Relaxed structures: P-3m1 Nd2O2S(0001) on P63/mmc WSe2(0001)

3 cells of Nd2O2S(0001) on 4 of WSe2(0001), with [01-10] along [11-20]; the film is strained by −3.7% and −3.7% in the plane and +3.7% along its normal. The learned potential PET-MAD placed the film on the substrate, for up to three pairs of terminations. DFT then relaxed up to 6 Å on each side of the interface, with the rest of the substrate held and the rest of the film rigid, and the same atoms of each slab alone.

The interface (18 Nd, 18 O, 9 S, 32 Se and 16 W atoms), relaxed in r2SCAN+rVV10:
93
Lattice="6.5986 0 0 -3.2993 5.7146 0 0 0 60.48" pbc="T T F"
Se 1.656 0.946 7.344
Se 4.955 0.946 7.344
Se 0.006 3.803 7.344
Se 3.306 3.803 7.344
W 0.004 1.898 9.007
W 3.303 1.898 9.007
W -1.646 4.755 9.007
W 1.653 4.755 9.007
Se 1.653 0.945 10.668
Se 4.953 0.945 10.668
Se 0.004 3.803 10.668
Se 3.303 3.803 10.668
Se 0 1.905 13.984
Se 3.299 1.905 13.984
Se -1.65 4.762 13.984
Se 1.65 4.762 13.984
W 1.65 0.952 15.65
W 4.949 0.952 15.65
W 0 3.81 15.65
W 3.299 3.81 15.65
Se 0 1.905 17.316
Se 3.299 1.905 17.316
Se -1.65 4.762 17.316
Se 1.65 4.762 17.316
Se 1.65 0.952 20.526
Se 4.949 0.952 20.526
Se 0 3.81 20.526
Se 3.299 3.81 20.526
W 0 1.905 22.192
W 3.299 1.905 22.192
W -1.65 4.762 22.192
W 1.65 4.762 22.192
Se 1.65 0.952 23.858
Se 4.949 0.952 23.858
Se 0 3.81 23.858
Se 3.299 3.81 23.858
Se -0.005 1.899 27.121
Se 3.296 1.886 27.121
Se -1.664 4.749 27.121
Se 1.642 4.75 27.122
W 1.642 0.94 28.787
W 4.95 0.939 28.788
W -0.011 3.805 28.788
W 3.288 3.79 28.788
Se 0 1.907 30.453
Se 3.3 1.879 30.451
Se -1.673 4.75 30.453
Se 1.643 4.749 30.459
O -0.512 0.887 33.457
O 2.788 2.813 33.459
O -0.494 4.707 33.456
Nd 3.893 0.898 34.12
Nd 0.593 2.801 34.118
Nd -2.704 4.708 34.118
S 1.694 0.897 36.079
S -1.605 2.802 36.078
S 1.694 4.707 36.079
Nd -0.505 0.897 38.043
Nd 2.794 2.803 38.043
Nd -0.505 4.707 38.043
O 3.894 0.897 38.712
O 0.595 2.802 38.712
O -2.705 4.707 38.712
O -0.506 0.899 40.476
O 2.793 2.804 40.476
O -0.506 4.709 40.476
Nd 3.893 0.899 41.15
Nd 0.594 2.804 41.15
Nd -2.705 4.709 41.15
S 1.694 0.898 43.122
S -1.605 2.803 43.122
S 1.695 4.708 43.122
Nd -0.505 0.897 45.096
Nd 2.794 2.802 45.096
Nd -0.505 4.707 45.096
O 3.894 0.897 45.77
O 0.595 2.802 45.77
O -2.705 4.707 45.77
O -0.506 0.899 47.534
O 2.793 2.804 47.534
O -0.506 4.709 47.534
Nd 3.889 0.897 48.263
Nd 0.59 2.802 48.263
Nd -2.709 4.707 48.263
S 1.692 0.898 50.286
S -1.607 2.803 50.286
S 1.692 4.708 50.286
Nd -0.509 0.894 52.318
Nd 2.79 2.799 52.318
Nd -0.509 4.704 52.318
O 3.891 0.893 53.001
O 0.591 2.798 53.001
O -2.708 4.703 53.001

The strained slab of P-3m1 Nd2O2S(0001) alone (18 Nd, 18 O and 9 S atoms), relaxed in r2SCAN+rVV10:
45
Lattice="6.5986 0 0 -3.2993 5.7146 0 0 0 33.6" pbc="T T F"
O -0.501 0.894 7.118
O 2.798 2.799 7.118
O -0.501 4.704 7.118
Nd 3.898 0.894 7.786
Nd 0.599 2.799 7.786
Nd -2.701 4.704 7.786
S 1.698 0.894 9.751
S -1.601 2.799 9.751
S 1.698 4.704 9.751
Nd -0.501 0.894 11.715
Nd 2.798 2.799 11.715
Nd -0.501 4.704 11.715
O 3.898 0.894 12.387
O 0.599 2.799 12.387
O -2.701 4.704 12.387
O -0.502 0.896 14.152
O 2.797 2.8 14.152
O -0.502 4.705 14.152
Nd 3.897 0.895 14.826
Nd 0.598 2.8 14.826
Nd -2.701 4.705 14.826
S 1.699 0.894 16.798
S -1.601 2.799 16.798
S 1.698 4.704 16.798
Nd -0.501 0.894 18.772
Nd 2.798 2.799 18.772
Nd -0.501 4.703 18.772
O 3.898 0.894 19.446
O 0.599 2.799 19.446
O -2.701 4.704 19.446
O -0.502 0.896 21.21
O 2.797 2.8 21.21
O -0.502 4.705 21.21
Nd 3.893 0.893 21.939
Nd 0.594 2.798 21.939
Nd -2.705 4.703 21.939
S 1.696 0.895 23.961
S -1.603 2.8 23.961
S 1.696 4.705 23.961
Nd -0.505 0.89 25.994
Nd 2.794 2.795 25.994
Nd -0.505 4.7 25.994
O 3.895 0.889 26.676
O 0.595 2.794 26.676
O -2.704 4.699 26.676
